Relaxed structures: Cmc21 BaZnF4(010) on Fm-3m PbSe(100)

3 cells of BaZnF4(010) on 4 of PbSe(100), with [100] along [011]; the film is strained by +3.1% and +0.5% in the plane and −1.5% along its normal. The learned potential PET-MAD placed the film on the substrate, for up to three pairs of terminations. DFT then relaxed up to 6 Å on each side of the interface, with the rest of the substrate held and the rest of the film rigid, and the same atoms of each slab alone.

The interface (18 Ba, 72 F, 32 Pb, 32 Se and 18 Zn atoms), relaxed in r2SCAN+rVV10:
172
Lattice="4.3452 0 0 0 17.3808 0 0 0 57.6" pbc="T T F"
Pb 2.167 2.171 7.017
Se 4.343 4.338 6.996
Pb 2.167 6.516 7.017
Se 4.343 8.683 6.996
Pb 2.167 10.861 7.017
Se 4.343 13.028 6.996
Pb 2.167 15.206 7.017
Se 4.343 17.373 6.996
Pb 4.342 0 9.894
Se 2.168 2.169 9.901
Pb 4.342 4.345 9.894
Se 2.168 6.514 9.901
Pb 4.342 8.69 9.894
Se 2.168 10.859 9.901
Pb 4.342 13.035 9.894
Se 2.168 15.204 9.901
Se 0 0 13.103
Pb 2.173 2.173 13.103
Se 0 4.345 13.103
Pb 2.173 6.518 13.103
Se 0 8.69 13.103
Pb 2.173 10.863 13.103
Se 0 13.036 13.103
Pb 2.173 15.208 13.103
Pb 0 0 16.176
Se 2.173 2.173 16.176
Pb 0 4.345 16.176
Se 2.173 6.518 16.176
Pb 0 8.69 16.176
Se 2.173 10.863 16.176
Pb 0 13.036 16.176
Se 2.173 15.208 16.176
Se 0 0 19.248
Pb 2.173 2.173 19.248
Se 0 4.345 19.248
Pb 2.173 6.518 19.248
Se 0 8.69 19.248
Pb 2.173 10.863 19.248
Se 0 13.036 19.248
Pb 2.173 15.208 19.248
Pb 0 0 22.32
Se 2.173 2.173 22.32
Pb 0 4.345 22.32
Se 2.173 6.518 22.32
Pb 0 8.69 22.32
Se 2.173 10.863 22.32
Pb 0 13.036 22.32
Se 2.173 15.208 22.32
Se 0.007 4.342 25.435
Pb 2.179 6.506 25.443
Se 0.007 8.689 25.422
Se 0.007 13.028 25.379
Pb 2.179 2.147 25.46
Pb 2.179 10.873 25.47
Pb 2.179 15.212 25.486
Se 0.007 17.374 25.521
Pb 0.01 4.416 28.346
Pb 0.011 8.649 28.317
Se 2.183 2.208 28.422
Se 2.182 6.515 28.418
Pb 0.011 12.959 28.362
Pb 0.011 0.044 28.525
Se 2.183 10.806 28.513
Se 2.183 15.181 28.482
F 0.015 1.491 30.902
F 0.015 7.406 30.898
F 0.016 13.152 30.898
F 0.016 4.401 31.259
F 0.016 16.018 31.346
F 0.015 10.183 31.392
Ba 2.187 2.961 31.778
Ba 2.188 8.789 31.793
Ba 2.188 14.614 31.818
Zn 0.016 6.061 32.293
Zn 0.015 0.269 32.392
Zn 0.017 11.854 32.353
F 2.19 6.093 32.534
F 2.19 0.315 32.617
F 2.19 11.932 32.592
F 0.018 2.105 33.358
F 0.019 7.853 33.384
F 0.018 13.682 33.364
F 0.019 5.025 34
F 0.019 10.845 34.064
F 0.019 16.627 34.069
F 2.192 9.049 34.74
F 2.192 3.256 34.757
F 2.192 14.846 34.761
Zn 0.018 3.218 34.965
Zn 0.018 9.006 34.96
Zn 0.019 14.794 34.971
Ba 2.192 0.118 35.715
Ba 2.192 5.922 35.683
Ba 2.192 11.705 35.7
F 0.019 1.641 36.12
F 0.019 7.435 36.12
F 0.019 13.228 36.12
F 0.021 4.411 36.52
F 0.021 10.204 36.52
F 0.021 15.998 36.52
F 2.193 1.512 37.911
F 2.193 7.305 37.911
F 2.193 13.099 37.911
F 2.193 4.54 38.312
F 2.193 10.334 38.312
F 2.193 16.128 38.312
Ba 0.022 3.006 38.712
Ba 0.022 8.8 38.712
Ba 0.022 14.593 38.712
Zn 2.195 0.311 39.48
Zn 2.195 6.105 39.48
Zn 2.195 11.899 39.48
F 0.022 0.355 39.667
F 0.022 6.149 39.667
F 0.022 11.942 39.667
F 2.194 2.172 40.353
F 2.194 7.966 40.353
F 2.194 13.76 40.353
F 2.194 5.065 41.135
F 2.194 10.859 41.135
F 2.194 16.652 41.135
F 0.021 3.249 41.823
F 0.021 9.043 41.823
F 0.021 14.837 41.823
Zn 2.194 3.207 42.012
Zn 2.194 9.001 42.012
Zn 2.194 14.794 42.012
Ba 0.021 0.11 42.776
Ba 0.021 5.904 42.776
Ba 0.021 11.697 42.776
F 2.192 1.641 43.178
F 2.192 7.435 43.178
F 2.192 13.228 43.178
F 2.194 4.411 43.578
F 2.194 10.204 43.578
F 2.194 15.998 43.578
F 0.021 1.512 44.97
F 0.021 7.305 44.97
F 0.021 13.099 44.97
F 0.02 4.54 45.371
F 0.02 10.334 45.371
F 0.02 16.128 45.371
Ba 2.194 3.006 45.77
Ba 2.194 8.8 45.77
Ba 2.194 14.593 45.77
Zn 0.022 0.316 46.529
Zn 0.022 6.109 46.529
Zn 0.022 11.903 46.529
F 2.195 0.352 46.743
F 2.195 6.146 46.743
F 2.195 11.939 46.743
F 0.022 2.146 47.442
F 0.022 7.939 47.442
F 0.022 13.733 47.442
F 0.021 4.951 48.104
F 0.021 10.744 48.104
F 0.021 16.538 48.104
F 2.193 3.169 48.916
F 2.193 8.963 48.916
F 2.193 14.757 48.916
Zn 0.017 3.115 49.185
Zn 0.017 8.909 49.185
Zn 0.017 14.703 49.185
Ba 2.189 0.022 49.653
Ba 2.189 5.816 49.653
Ba 2.189 11.61 49.653
F 0.018 1.425 50.125
F 0.018 7.218 50.125
F 0.018 13.012 50.125
F 0.019 4.417 50.602
F 0.019 10.211 50.602
F 0.019 16.004 50.602

The strained slab of Cmc21 BaZnF4(010) alone (18 Ba, 72 F and 18 Zn atoms), relaxed in r2SCAN+rVV10:
108
Lattice="4.3452 0 0 0 17.3808 0 0 0 33.6" pbc="T T F"
F 0.026 1.523 6.943
F 0.026 7.316 6.943
F 0.026 13.109 6.943
F 0.021 4.323 7.409
F 0.021 10.117 7.41
F 0.021 15.911 7.41
Ba 2.192 2.926 7.898
Ba 2.192 8.72 7.897
Ba 2.192 14.513 7.897
Zn 0.021 0.217 8.354
Zn 0.021 6.011 8.354
Zn 0.021 11.804 8.354
F 2.199 0.267 8.628
F 2.198 6.062 8.629
F 2.198 11.855 8.628
F 0.026 2.048 9.446
F 0.027 7.843 9.445
F 0.027 13.635 9.446
F 0.026 5.028 10.093
F 0.026 10.821 10.092
F 0.026 16.615 10.092
F 2.199 3.241 10.79
F 2.2 9.034 10.79
F 2.2 14.828 10.79
Zn 0.025 3.207 11.022
Zn 0.024 9 11.022
Zn 0.025 14.794 11.022
Ba 2.197 0.117 11.743
Ba 2.197 5.912 11.743
Ba 2.197 11.705 11.743
F 0.026 1.634 12.175
F 0.026 7.428 12.175
F 0.026 13.221 12.175
F 0.027 4.404 12.575
F 0.027 10.197 12.575
F 0.027 15.991 12.575
F 2.199 1.504 13.967
F 2.199 7.298 13.967
F 2.199 13.092 13.967
F 2.199 4.533 14.368
F 2.199 10.327 14.368
F 2.199 16.12 14.368
Ba 0.028 2.999 14.767
Ba 0.028 8.793 14.767
Ba 0.028 14.586 14.767
Zn 2.201 0.304 15.535
Zn 2.201 6.098 15.535
Zn 2.201 11.891 15.535
F 0.028 0.348 15.722
F 0.028 6.141 15.722
F 0.028 11.935 15.722
F 2.2 2.165 16.408
F 2.2 7.959 16.408
F 2.2 13.752 16.408
F 2.2 5.058 17.191
F 2.2 10.851 17.191
F 2.2 16.645 17.191
F 0.027 3.242 17.878
F 0.027 9.036 17.878
F 0.027 14.83 17.878
Zn 2.2 3.2 18.067
Zn 2.2 8.993 18.067
Zn 2.2 14.787 18.067
Ba 0.027 0.103 18.832
Ba 0.027 5.897 18.832
Ba 0.027 11.69 18.832
F 2.198 1.634 19.233
F 2.198 7.428 19.233
F 2.198 13.221 19.233
F 2.2 4.404 19.634
F 2.2 10.197 19.634
F 2.2 15.991 19.634
F 0.027 1.504 21.025
F 0.027 7.298 21.025
F 0.027 13.092 21.025
F 0.026 4.533 21.426
F 0.026 10.327 21.426
F 0.026 16.12 21.426
Ba 2.2 2.999 21.825
Ba 2.2 8.793 21.825
Ba 2.2 14.586 21.825
Zn 0.028 0.308 22.585
Zn 0.028 6.102 22.585
Zn 0.028 11.896 22.585
F 2.2 0.345 22.799
F 2.2 6.138 22.799
F 2.2 11.932 22.799
F 0.028 2.139 23.497
F 0.028 7.932 23.497
F 0.028 13.726 23.497
F 0.027 4.944 24.159
F 0.027 10.737 24.159
F 0.027 16.531 24.159
F 2.199 3.162 24.972
F 2.199 8.956 24.972
F 2.199 14.749 24.972
Zn 0.023 3.108 25.24
Zn 0.023 8.902 25.24
Zn 0.023 14.695 25.24
Ba 2.195 0.015 25.708
Ba 2.195 5.809 25.708
Ba 2.195 11.602 25.708
F 0.024 1.417 26.18
F 0.024 7.211 26.18
F 0.024 13.005 26.18
F 0.025 4.41 26.657
F 0.025 10.204 26.657
F 0.025 15.997 26.657
